Relaxed structures from a DFT study of atomic H adsorbed on Ru(0001) precovered with 1.3 C6H6 per nm²

They can include metastable forms and reference structures, such as a clean host or a free molecule. Learned potentials proposed many of the starting structures, and made any amorphous part.

A slab (C12H13Ru100), relaxed in rev-vdW-DF2 with the first 50 atoms held:
125
Lattice="13.5531 0 0 -6.7765 11.7373 0 0 0 22.5" pbc="T T F"
Ru 0 1.565 6
Ru 2.711 1.565 6
Ru 5.421 1.565 6
Ru 8.132 1.565 6
Ru 10.842 1.565 6
Ru -1.355 3.912 6
Ru 1.355 3.912 6
Ru 4.066 3.912 6
Ru 6.777 3.912 6
Ru 9.487 3.912 6
Ru -2.711 6.26 6
Ru 0 6.26 6
Ru 2.711 6.26 6
Ru 5.421 6.26 6
Ru 8.132 6.26 6
Ru -4.066 8.607 6
Ru -1.355 8.607 6
Ru 1.355 8.607 6
Ru 4.066 8.607 6
Ru 6.776 8.607 6
Ru -5.421 10.955 6
Ru -2.711 10.955 6
Ru 0 10.955 6
Ru 2.711 10.955 6
Ru 5.421 10.955 6
Ru 1.355 0.782 8.138
Ru 4.066 0.782 8.138
Ru 6.777 0.782 8.138
Ru 9.487 0.782 8.138
Ru 12.198 0.782 8.138
Ru 0 3.13 8.138
Ru 2.711 3.13 8.138
Ru 5.421 3.13 8.138
Ru 8.132 3.13 8.138
Ru 10.843 3.13 8.138
Ru -1.355 5.477 8.138
Ru 1.355 5.477 8.138
Ru 4.066 5.477 8.138
Ru 6.777 5.477 8.138
Ru 9.487 5.477 8.138
Ru -2.711 7.825 8.138
Ru 0 7.825 8.138
Ru 2.711 7.825 8.138
Ru 5.421 7.825 8.138
Ru 8.132 7.825 8.138
Ru -4.066 10.172 8.138
Ru -1.355 10.172 8.138
Ru 1.355 10.172 8.138
Ru 4.066 10.172 8.138
Ru 6.777 10.172 8.138
Ru -0.002 1.563 10.277
Ru 2.709 1.563 10.263
Ru 5.423 1.562 10.278
Ru 8.132 1.564 10.261
Ru 10.842 1.566 10.262
Ru -1.354 3.913 10.279
Ru 1.36 3.911 10.281
Ru 4.06 3.91 10.282
Ru 6.774 3.913 10.278
Ru 9.485 3.913 10.255
Ru -2.712 6.256 10.279
Ru 0.002 6.263 10.274
Ru 2.712 6.259 10.258
Ru 5.419 6.263 10.274
Ru 8.134 6.258 10.279
Ru -4.065 8.61 10.274
Ru -1.355 8.61 10.272
Ru 1.36 8.604 10.281
Ru 4.064 8.603 10.279
Ru 6.777 8.612 10.273
Ru -5.417 10.953 10.265
Ru -2.714 10.953 10.264
Ru -0.006 10.957 10.276
Ru 2.71 10.956 10.278
Ru 5.427 10.955 10.273
Ru 6.786 0.768 12.316
Ru 12.19 0.767 12.313
Ru 0.012 3.164 12.318
Ru 2.711 3.16 12.33
Ru 5.411 3.166 12.319
Ru -1.32 5.499 12.331
Ru 1.353 5.48 12.334
Ru 4.07 5.479 12.335
Ru 6.744 5.501 12.33
Ru 9.487 5.504 12.325
Ru -2.698 7.791 12.327
Ru -0.016 7.819 12.339
Ru 5.442 7.819 12.34
Ru 8.124 7.792 12.326
Ru 1.336 10.147 12.345
Ru 4.089 10.144 12.345
Ru -1.327 10.151 12.324
Ru 6.75 10.152 12.326
Ru 9.493 0.743 12.42
Ru 1.311 0.812 12.435
Ru 4.11 0.81 12.431
Ru 8.085 3.155 12.424
Ru 10.886 3.157 12.421
Ru 2.714 7.8 12.36
Ru -4.06 10.115 12.429
H 2.712 9.362 13.429
C 4.16 0.007 14.526
C 8.785 1.097 14.52
C 10.216 1.114 14.518
C 1.975 1.232 14.529
C 3.437 1.242 14.528
C 8.039 2.354 14.516
C 10.933 2.389 14.517
C 8.74 3.603 14.514
C 10.202 3.62 14.511
C -4.769 10.463 14.524
C -3.338 10.473 14.523
C -5.508 11.725 14.525
H 5.179 -0.001 14.922
H 8.283 0.209 14.914
H 10.74 0.238 14.91
H 1.473 2.117 14.928
H 3.929 2.134 14.922
H 7.022 2.337 14.917
H 11.95 2.397 14.92
H 8.228 4.485 14.909
H 10.694 4.515 14.9
H -5.281 9.58 14.915
H -2.813 9.597 14.91
H -6.527 11.703 14.922

A slab (C12H13Ru100), relaxed in rev-vdW-DF2 with the first 50 atoms held:
125
Lattice="13.5531 0 0 -6.7765 11.7373 0 0 0 22.5" pbc="T T F"
Ru 0 1.565 6
Ru 2.711 1.565 6
Ru 5.421 1.565 6
Ru 8.132 1.565 6
Ru 10.842 1.565 6
Ru -1.355 3.912 6
Ru 1.355 3.912 6
Ru 4.066 3.912 6
Ru 6.777 3.912 6
Ru 9.487 3.912 6
Ru -2.711 6.26 6
Ru 0 6.26 6
Ru 2.711 6.26 6
Ru 5.421 6.26 6
Ru 8.132 6.26 6
Ru -4.066 8.607 6
Ru -1.355 8.607 6
Ru 1.355 8.607 6
Ru 4.066 8.607 6
Ru 6.776 8.607 6
Ru -5.421 10.955 6
Ru -2.711 10.955 6
Ru 0 10.955 6
Ru 2.711 10.955 6
Ru 5.421 10.955 6
Ru 1.355 0.782 8.138
Ru 4.066 0.782 8.138
Ru 6.777 0.782 8.138
Ru 9.487 0.782 8.138
Ru 12.198 0.782 8.138
Ru 0 3.13 8.138
Ru 2.711 3.13 8.138
Ru 5.421 3.13 8.138
Ru 8.132 3.13 8.138
Ru 10.843 3.13 8.138
Ru -1.355 5.477 8.138
Ru 1.355 5.477 8.138
Ru 4.066 5.477 8.138
Ru 6.777 5.477 8.138
Ru 9.487 5.477 8.138
Ru -2.711 7.825 8.138
Ru 0 7.825 8.138
Ru 2.711 7.825 8.138
Ru 5.421 7.825 8.138
Ru 8.132 7.825 8.138
Ru -4.066 10.172 8.138
Ru -1.355 10.172 8.138
Ru 1.355 10.172 8.138
Ru 4.066 10.172 8.138
Ru 6.777 10.172 8.138
Ru 9.485 3.913 10.248
Ru -2.713 10.956 10.248
Ru -0.001 1.567 10.273
Ru 2.708 1.561 10.277
Ru 5.422 1.564 10.265
Ru 8.137 1.563 10.29
Ru 10.838 1.563 10.275
Ru -1.355 3.919 10.277
Ru 1.358 3.913 10.278
Ru 4.063 3.913 10.266
Ru 6.774 3.917 10.28
Ru -2.705 6.256 10.288
Ru 0.002 6.259 10.285
Ru 2.712 6.262 10.272
Ru 5.418 6.259 10.277
Ru 8.128 6.259 10.277
Ru -4.064 8.607 10.263
Ru -1.359 8.607 10.276
Ru 1.357 8.606 10.262
Ru 4.065 8.605 10.276
Ru 6.776 8.609 10.269
Ru -5.417 10.96 10.271
Ru -0.001 10.958 10.278
Ru 2.708 10.955 10.281
Ru 5.422 10.952 10.282
Ru 1.305 0.814 12.348
Ru 6.788 0.774 12.341
Ru 12.231 0.762 12.329
Ru 0.044 3.12 12.329
Ru 2.709 3.166 12.333
Ru 5.386 3.16 12.321
Ru 1.357 5.471 12.34
Ru 4.063 5.471 12.339
Ru 6.731 5.504 12.35
Ru -2.699 7.819 12.34
Ru 0.031 7.797 12.329
Ru 2.7 7.82 12.34
Ru 8.104 7.831 12.32
Ru 1.392 10.158 12.328
Ru 6.76 10.166 12.349
Ru 9.486 0.728 12.353
Ru 4.066 0.819 12.377
Ru 8.098 3.114 12.374
Ru 10.878 3.108 12.373
Ru -1.306 5.507 12.355
Ru 9.486 5.514 12.372
Ru 5.432 7.808 12.359
Ru -4.096 10.152 12.372
Ru -1.318 10.15 12.378
Ru 4.056 10.187 12.36
H 5.416 9.392 13.436
C 4.1 0.652 14.524
C 9.525 2.47 14.463
C 8.257 3.159 14.523
C 10.769 3.193 14.525
C 8.253 4.599 14.459
C 10.733 4.633 14.458
C 9.483 5.351 14.52
C -2.671 9.507 14.455
C -3.932 10.212 14.517
C -1.417 10.213 14.53
C -3.914 11.653 14.466
C -1.435 11.653 14.458
H 1.942 0.446 14.75
H 6.265 0.442 14.743
H 9.542 1.406 14.742
H 7.325 5.118 14.741
H -1.904 5.176 14.736
H -2.664 8.444 14.741
H 4.098 1.658 14.948
H 11.654 2.702 14.934
H -4.803 9.71 14.944
H -0.539 9.707 14.937
H 7.394 2.649 14.956
H 9.463 6.353 14.955

A slab (C12H13Ru100), relaxed in rev-vdW-DF2 with the first 50 atoms held:
125
Lattice="13.5531 0 0 -6.7765 11.7373 0 0 0 22.5" pbc="T T F"
Ru 0 1.565 6
Ru 2.711 1.565 6
Ru 5.421 1.565 6
Ru 8.132 1.565 6
Ru 10.842 1.565 6
Ru -1.355 3.912 6
Ru 1.355 3.912 6
Ru 4.066 3.912 6
Ru 6.777 3.912 6
Ru 9.487 3.912 6
Ru -2.711 6.26 6
Ru 0 6.26 6
Ru 2.711 6.26 6
Ru 5.421 6.26 6
Ru 8.132 6.26 6
Ru -4.066 8.607 6
Ru -1.355 8.607 6
Ru 1.355 8.607 6
Ru 4.066 8.607 6
Ru 6.776 8.607 6
Ru -5.421 10.955 6
Ru -2.711 10.955 6
Ru 0 10.955 6
Ru 2.711 10.955 6
Ru 5.421 10.955 6
Ru 1.355 0.782 8.138
Ru 4.066 0.782 8.138
Ru 6.777 0.782 8.138
Ru 9.487 0.782 8.138
Ru 12.198 0.782 8.138
Ru 0 3.13 8.138
Ru 2.711 3.13 8.138
Ru 5.421 3.13 8.138
Ru 8.132 3.13 8.138
Ru 10.843 3.13 8.138
Ru -1.355 5.477 8.138
Ru 1.355 5.477 8.138
Ru 4.066 5.477 8.138
Ru 6.777 5.477 8.138
Ru 9.487 5.477 8.138
Ru -2.711 7.825 8.138
Ru 0 7.825 8.138
Ru 2.711 7.825 8.138
Ru 5.421 7.825 8.138
Ru 8.132 7.825 8.138
Ru -4.066 10.172 8.138
Ru -1.355 10.172 8.138
Ru 1.355 10.172 8.138
Ru 4.066 10.172 8.138
Ru 6.777 10.172 8.138
Ru 0 1.566 10.272
Ru 2.714 1.569 10.277
Ru 5.418 1.564 10.273
Ru 8.13 1.566 10.278
Ru 10.844 1.565 10.262
Ru -1.358 3.914 10.281
Ru 1.361 3.912 10.274
Ru 4.061 3.91 10.262
Ru 6.775 3.919 10.283
Ru 9.489 3.912 10.279
Ru -2.712 6.264 10.263
Ru -0.003 6.259 10.273
Ru 2.709 6.259 10.273
Ru 5.426 6.258 10.28
Ru 8.134 6.262 10.263
Ru -4.062 8.605 10.266
Ru -1.358 8.604 10.274
Ru 1.358 8.609 10.28
Ru 4.064 8.607 10.281
Ru 6.776 8.609 10.277
Ru -5.42 10.953 10.273
Ru -2.714 10.952 10.272
Ru 0.003 10.954 10.277
Ru 2.71 10.956 10.257
Ru 5.419 10.955 10.263
Ru 1.375 0.782 12.35
Ru 6.739 0.796 12.328
Ru 5.431 3.134 12.334
Ru 8.097 3.119 12.317
Ru 10.856 3.127 12.318
Ru 0.013 3.158 12.325
Ru -1.324 5.461 12.324
Ru 1.355 5.479 12.336
Ru 4.065 5.473 12.332
Ru 6.75 5.465 12.33
Ru 0.035 7.83 12.327
Ru 2.708 7.784 12.332
Ru 5.397 7.798 12.318
Ru -4.067 10.191 12.323
Ru -1.33 10.197 12.324
Ru 1.332 10.159 12.325
Ru 6.79 10.188 12.31
Ru 4.091 0.764 12.366
Ru 9.443 0.81 12.425
Ru 12.25 0.804 12.424
Ru 2.716 3.153 12.367
Ru 9.484 5.426 12.428
Ru -2.657 7.848 12.428
Ru 8.085 7.847 12.435
Ru 4.064 10.122 12.423
H 2.723 1.571 13.424
C 9.394 0.038 14.517
C 11.596 1.239 14.518
C 10.134 1.265 14.514
C 8.774 5.792 14.526
C 10.204 5.774 14.523
C -2.602 7.031 14.52
C 8.057 7.066 14.531
C -4.764 8.296 14.526
C -3.302 8.279 14.523
C 3.326 10.496 14.515
C 4.757 10.469 14.519
C 5.512 11.722 14.517
H 8.377 0.048 14.915
H 12.117 2.111 14.92
H 9.646 2.158 14.914
H 8.242 4.922 14.919
H 10.715 4.892 14.917
H -1.58 7.008 14.908
H 7.041 7.065 14.934
H -5.249 9.192 14.921
H -2.788 9.161 14.915
H 2.792 9.627 14.905
H 5.253 9.582 14.922
H 6.53 11.699 14.914

A slab (C12H13Ru100), relaxed in rev-vdW-DF2 with the first 50 atoms held:
125
Lattice="13.5531 0 0 -6.7765 11.7373 0 0 0 22.5" pbc="T T F"
Ru 0 1.565 6
Ru 2.711 1.565 6
Ru 5.421 1.565 6
Ru 8.132 1.565 6
Ru 10.842 1.565 6
Ru -1.355 3.912 6
Ru 1.355 3.912 6
Ru 4.066 3.912 6
Ru 6.777 3.912 6
Ru 9.487 3.912 6
Ru -2.711 6.26 6
Ru 0 6.26 6
Ru 2.711 6.26 6
Ru 5.421 6.26 6
Ru 8.132 6.26 6
Ru -4.066 8.607 6
Ru -1.355 8.607 6
Ru 1.355 8.607 6
Ru 4.066 8.607 6
Ru 6.776 8.607 6
Ru -5.421 10.955 6
Ru -2.711 10.955 6
Ru 0 10.955 6
Ru 2.711 10.955 6
Ru 5.421 10.955 6
Ru 1.355 0.782 8.138
Ru 4.066 0.782 8.138
Ru 6.777 0.782 8.138
Ru 9.487 0.782 8.138
Ru 12.198 0.782 8.138
Ru 0 3.13 8.138
Ru 2.711 3.13 8.138
Ru 5.421 3.13 8.138
Ru 8.132 3.13 8.138
Ru 10.843 3.13 8.138
Ru -1.355 5.477 8.138
Ru 1.355 5.477 8.138
Ru 4.066 5.477 8.138
Ru 6.777 5.477 8.138
Ru 9.487 5.477 8.138
Ru -2.711 7.825 8.138
Ru 0 7.825 8.138
Ru 2.711 7.825 8.138
Ru 5.421 7.825 8.138
Ru 8.132 7.825 8.138
Ru -4.066 10.172 8.138
Ru -1.355 10.172 8.138
Ru 1.355 10.172 8.138
Ru 4.066 10.172 8.138
Ru 6.777 10.172 8.138
Ru 0 1.562 10.274
Ru 2.71 1.568 10.285
Ru 5.42 1.56 10.275
Ru 8.132 1.569 10.284
Ru 10.843 1.562 10.273
Ru -1.357 3.913 10.262
Ru 1.354 3.909 10.275
Ru 4.065 3.91 10.258
Ru 6.777 3.911 10.259
Ru 9.486 3.912 10.277
Ru -2.707 6.26 10.274
Ru -0.004 6.261 10.28
Ru 2.712 6.259 10.282
Ru 5.423 6.257 10.278
Ru 8.133 6.26 10.281
Ru -4.065 8.607 10.269
Ru -1.36 8.608 10.262
Ru 1.354 8.607 10.271
Ru 4.074 8.605 10.273
Ru 6.772 8.602 10.274
Ru -2.712 10.949 10.282
Ru -5.424 10.957 10.278
Ru 0.002 10.951 10.277
Ru 2.712 10.958 10.276
Ru 5.421 10.958 10.25
Ru 4.057 0.74 12.329
Ru 6.787 0.739 12.325
Ru 2.677 3.124 12.325
Ru 8.166 3.12 12.325
Ru -0.001 3.173 12.327
Ru 10.835 3.172 12.327
Ru -1.364 5.463 12.342
Ru 1.323 5.473 12.346
Ru 9.523 5.49 12.33
Ru -2.712 7.825 12.338
Ru 2.676 7.833 12.335
Ru 5.421 7.81 12.326
Ru 8.184 7.822 12.323
Ru -4.034 10.157 12.334
Ru -1.352 10.171 12.337
Ru 1.325 10.173 12.334
Ru 1.4 0.804 12.352
Ru 9.444 0.807 12.35
Ru 12.2 0.832 12.381
Ru 5.424 3.063 12.413
Ru 4.035 5.494 12.424
Ru 6.821 5.502 12.431
Ru -0.022 7.839 12.356
Ru 4.037 10.159 12.373
Ru 6.805 10.152 12.376
H 1.334 7.053 13.439
C 10.962 0.029 14.451
C 13.44 0.026 14.451
C 12.202 0.76 14.529
C 4.717 3.365 14.51
C 6.147 3.37 14.509
C 3.982 4.628 14.512
C 6.875 4.636 14.514
C 4.693 5.869 14.53
C 6.157 5.874 14.533
C 5.422 9.621 14.491
C 4.165 10.324 14.524
C 6.68 10.321 14.528
H 0.812 0.559 14.722
H 10.038 0.564 14.721
H 5.42 8.573 14.804
H 12.203 1.776 14.928
H 4.201 2.482 14.895
H 6.667 2.488 14.891
H 2.958 4.614 14.894
H 7.897 4.627 14.902
H 4.175 6.739 14.944
H 3.288 9.829 14.948
H 6.667 6.745 14.955
H 7.556 9.825 14.953
